Relaxed structures: F-43m DyNiSb(100) on R-3 Ba2BiSbO6(01-12)

2 cells of DyNiSb(100) on 1 of Ba2BiSbO6(01-12), with [001] along [01-1-1]; the film is strained by −3.6% and −4.4% in the plane and +2.2% along its normal. The learned potential PET-MAD placed the film on the substrate, for up to three pairs of terminations. DFT then relaxed up to 6 Å on each side of the interface, with the rest of the substrate held and the rest of the film rigid, and the same atoms of each slab alone.

The interface (10 Ba, 5 Bi, 14 Dy, 14 Ni, 30 O and 19 Sb atoms), relaxed in r2SCAN+rVV10:
92
Lattice="6.0145 0 0 0 6.0659 0 0 0 60.48" pbc="T T F"
O 3.022 2.835 7.871
Ba 5.654 2.922 8.051
O 1.27 4.339 9.684
Sb 2.796 3.008 9.763
O 4.297 4.401 9.824
Bi 5.813 6.025 9.778
O 1.352 1.627 10.021
O 4.296 1.657 10.128
O 2.744 3.295 11.751
Ba 2.797 6.058 11.79
Ba 5.823 3.034 11.89
O 5.887 5.795 11.919
O 4.312 1.25 13.784
O 1.102 1.538 13.755
Sb 5.859 0 13.972
Bi 2.852 3.033 13.972
O 4.602 4.528 14.189
O 1.392 4.816 14.16
O 5.863 0.288 15.949
Ba 2.887 0 16.101
Ba 5.876 3.033 16.114
O 2.9 2.745 16.266
O 4.161 4.571 18.026
O 1.357 4.283 18.055
Bi 5.911 0 18.243
Sb 2.904 3.033 18.243
O 4.451 1.783 18.431
O 1.647 1.495 18.46
O 2.907 3.321 20.22
Ba 2.92 0 20.385
Ba 5.946 3.033 20.372
O 5.959 5.778 20.536
O 4.415 1.25 22.325
O 1.205 1.538 22.296
Sb 5.963 0 22.514
Bi 2.955 3.033 22.514
O 4.706 4.528 22.731
O 1.496 4.816 22.702
O 6.001 0.255 24.593
Ba 6.007 3.047 24.613
Ba 2.978 0.014 24.698
O 2.877 2.778 24.721
O 4.416 4.447 26.345
O 1.503 4.427 26.507
Bi 5.967 0.057 26.742
O 4.482 1.728 26.687
Sb 2.973 3.069 26.69
O 1.495 1.707 26.842
Ba 5.913 3.155 28.523
O 3.247 3.34 28.612
Ni 2.844 3.174 30.383
Dy 4.378 1.65 31.936
Sb 1.351 1.763 31.885
Sb 4.377 4.702 31.885
Dy 1.352 4.815 31.93
Ni 2.865 0.204 33.548
Ni 5.876 3.239 33.54
Dy 1.372 1.728 35.121
Sb 4.381 1.722 35.126
Sb 1.358 4.76 35.125
Dy 4.368 4.755 35.119
Ni 5.877 0.209 36.719
Ni 2.87 3.242 36.719
Sb 1.367 1.725 38.327
Dy 4.374 1.725 38.327
Dy 1.367 4.758 38.327
Sb 4.374 4.758 38.327
Ni 2.87 0.209 39.936
Ni 5.877 3.242 39.936
Dy 1.367 1.725 41.544
Sb 4.374 1.725 41.544
Sb 1.367 4.758 41.544
Dy 4.374 4.758 41.544
Ni 5.877 0.209 43.153
Ni 2.87 3.242 43.153
Sb 1.367 1.725 44.761
Dy 4.374 1.725 44.761
Dy 1.367 4.758 44.761
Sb 4.374 4.758 44.761
Ni 2.87 0.209 46.37
Ni 5.877 3.242 46.37
Dy 1.366 1.731 47.968
Sb 4.371 1.721 47.973
Sb 1.373 4.765 47.972
Dy 4.379 4.756 47.968
Ni 5.88 0.212 49.568
Ni 2.872 3.244 49.571
Sb 1.356 1.742 51.196
Dy 4.324 1.674 51.199
Sb 4.391 4.75 51.193
Dy 1.425 4.817 51.196
Ni 5.876 3.246 52.524

The strained slab of F-43m DyNiSb(100) alone (14 Dy, 14 Ni and 14 Sb atoms), relaxed in r2SCAN+rVV10:
42
Lattice="6.0145 0 0 0 6.0659 0 0 0 35.84" pbc="T T F"
Ni 2.884 3.264 6.997
Dy 4.441 1.692 8.291
Sb 1.387 1.756 8.284
Dy 1.325 4.839 8.291
Sb 4.379 4.774 8.283
Ni 2.884 0.232 9.915
Ni 5.891 3.265 9.915
Sb 4.396 1.741 11.492
Dy 1.389 1.756 11.502
Sb 1.373 4.789 11.492
Dy 4.38 4.774 11.502
Ni 5.892 0.232 13.095
Ni 2.885 3.265 13.095
Sb 1.381 1.749 14.704
Dy 4.388 1.749 14.704
Dy 1.381 4.782 14.704
Sb 4.388 4.782 14.704
Ni 2.885 0.232 16.312
Ni 5.892 3.265 16.312
Dy 1.381 1.749 17.921
Sb 4.388 1.749 17.921
Sb 1.381 4.782 17.921
Dy 4.388 4.782 17.921
Ni 5.892 0.232 19.529
Ni 2.885 3.265 19.529
Sb 1.381 1.749 21.138
Dy 4.388 1.749 21.138
Dy 1.381 4.782 21.138
Sb 4.388 4.782 21.138
Ni 2.885 0.232 22.746
Ni 5.892 3.265 22.746
Sb 4.385 1.745 24.349
Dy 1.38 1.754 24.344
Sb 1.387 4.788 24.349
Dy 4.393 4.779 24.345
Ni 5.895 0.235 25.945
Ni 2.887 3.267 25.947
Dy 4.339 1.697 27.575
Sb 1.371 1.765 27.572
Dy 1.44 4.841 27.572
Sb 4.406 4.773 27.57
Ni 5.89 3.269 28.901

The interface (10 Ba, 5 Bi, 14 Dy, 14 Ni, 30 O and 19 Sb atoms), relaxed in r2SCAN+rVV10:
92
Lattice="6.0145 0 0 0 6.0659 0 0 0 57.6" pbc="T T F"
O 2.839 2.668 6.729
Ba 2.831 0.134 6.904
Sb 2.83 3.022 8.61
O 1.449 4.496 8.586
O 4.176 4.534 8.589
Bi 5.836 6.042 8.63
O 1.477 1.519 8.937
O 4.206 1.537 8.937
Ba 5.83 3.008 10.62
O 2.843 3.269 10.605
O 5.852 5.77 10.771
Ba 2.814 6.026 10.751
O 4.312 1.25 12.636
O 1.102 1.538 12.607
Sb 5.859 0 12.824
Bi 2.852 3.033 12.824
O 4.602 4.528 13.041
O 1.392 4.816 13.012
O 5.863 0.288 14.801
Ba 2.887 0 14.953
Ba 5.876 3.033 14.966
O 2.9 2.745 15.118
O 1.357 4.283 16.907
O 4.161 4.571 16.878
Bi 5.911 0 17.095
Sb 2.904 3.033 17.095
O 1.647 1.495 17.312
O 4.451 1.783 17.283
O 2.907 3.321 19.072
Ba 2.92 0 19.237
Ba 5.946 3.033 19.223
O 5.959 5.778 19.388
O 1.205 1.538 21.148
O 4.415 1.25 21.177
Sb 5.963 0 21.365
Bi 2.955 3.033 21.365
O 4.706 4.528 21.583
O 1.496 4.816 21.553
Ba 3.012 0.035 23.413
O 5.947 0.254 23.414
O 2.994 2.866 23.581
Ba 5.972 3.057 23.574
O 1.6 4.535 25.286
O 4.313 4.533 25.379
O 1.648 1.551 25.52
O 4.381 1.674 25.636
Sb 2.961 3.069 25.56
Bi 0.028 0.029 25.657
Ba 3.087 0.015 27.187
O 2.73 3.273 27.542
Ni 0.452 5.187 28.781
Dy 2.283 3.283 29.609
Dy 5.066 0.553 30.278
Sb 5.234 3.539 30.253
Sb 2.058 0.339 30.358
Ni 0.669 1.959 31.833
Ni 3.629 4.941 31.807
Sb 5.141 0.441 33.432
Sb 2.154 3.452 33.373
Dy 5.161 3.473 33.426
Dy 2.136 0.417 33.456
Ni 3.647 1.947 35.027
Ni 0.64 4.979 35.027
Sb 2.143 0.43 36.635
Dy 5.151 0.43 36.635
Dy 2.143 3.463 36.635
Sb 5.151 3.463 36.635
Ni 0.64 1.947 38.244
Ni 3.647 4.979 38.244
Dy 2.143 0.43 39.852
Sb 5.151 0.43 39.852
Sb 2.143 3.463 39.852
Dy 5.151 3.463 39.852
Ni 3.647 1.947 41.461
Ni 0.64 4.979 41.461
Sb 2.143 0.43 43.069
Dy 5.151 0.43 43.069
Dy 2.143 3.463 43.069
Sb 5.151 3.463 43.069
Ni 0.64 1.947 44.678
Ni 3.647 4.979 44.678
Dy 2.148 0.428 46.276
Sb 5.157 0.437 46.28
Sb 2.14 3.459 46.281
Dy 5.15 3.468 46.276
Ni 3.65 1.95 47.876
Ni 0.641 4.982 47.879
Sb 2.161 0.421 49.501
Dy 5.209 0.489 49.504
Dy 2.094 3.411 49.506
Sb 5.14 3.48 49.503
Ni 3.645 4.984 50.832
